Relaxed point defects in TiSb (P63/mmc)

Each is one defect in a periodic cell, named by the atoms that it adds and removes. Nearby atoms may have rearranged, and its site needn't be the most stable one. Unless it was free, the lattice is the bulk crystal's, which may come from another functional.

One interstitial O atom (OSb24Ti24), relaxed in r2SCAN with the lattice free:
49
Lattice="-0.0762 7.0227 -6.1996 0.1523 -14.0456 0.0001 -12.3129 0.1278 0.0001" pbc="T T T"
Ti -6.044 -3.556 -6.154
Ti -0.061 0.242 -6.152
Ti -10.337 3.582 -6.181
Ti -8.273 7.002 -6.157
Sb 0.033 -4.561 -4.866
Sb -10.322 -1.101 -4.771
Sb -4.156 2.341 -4.773
Sb -6.07 -8.18 -4.663
Sb -1.997 -8.139 -4.718
Sb -6.146 -1.157 -4.678
Sb -8.206 2.348 -4.742
Sb -10.246 -8.124 -4.57
Sb -8.129 -4.675 -4.6
Sb -4.079 -4.681 -4.568
Sb -2.073 -1.116 -4.623
Sb -0.043 2.462 -4.475
Ti 0.015 -6.781 -3.19
Ti -10.26 -3.441 -3.16
Ti -8.196 -0.02 -3.184
Ti -6.121 3.466 -3.187
Ti -8.142 -7.031 -3.097
Ti -4.033 -7.039 -3.124
Ti -6.125 -3.452 -3.084
Ti -1.948 -3.503 -3.14
Ti -12.287 0.119 -3.113
Ti -4.146 0.07 -3.11
Ti -2.3 3.529 -3.141
Ti -10.08 3.516 -3.022
O -10.981 -9.917 -1.571
Sb -7.861 -9.351 -1.57
Sb -4.089 -9.33 -1.571
Sb -0.451 -8.991 -1.571
Sb -10.176 -5.759 -1.571
Sb -6.081 -5.837 -1.571
Sb -2.056 -5.795 -1.571
Sb -8.212 -2.331 -1.571
Sb -4.027 -2.313 -1.571
Sb -12.25 -2.227 -1.571
Sb -10.162 1.098 -1.571
Sb -6.202 1.164 -1.571
Sb -2.057 1.19 -1.571
Ti -9.928 -10.529 -0.119
Ti -6.125 -3.452 -0.057
Ti -2.147 -10.516 -0.001
Ti -8.142 -7.03 -0.044
Ti -4.033 -7.039 -0.018
Ti -1.948 -3.503 -0.001
Ti -12.287 0.119 -0.029
Ti -4.146 0.069 -0.031
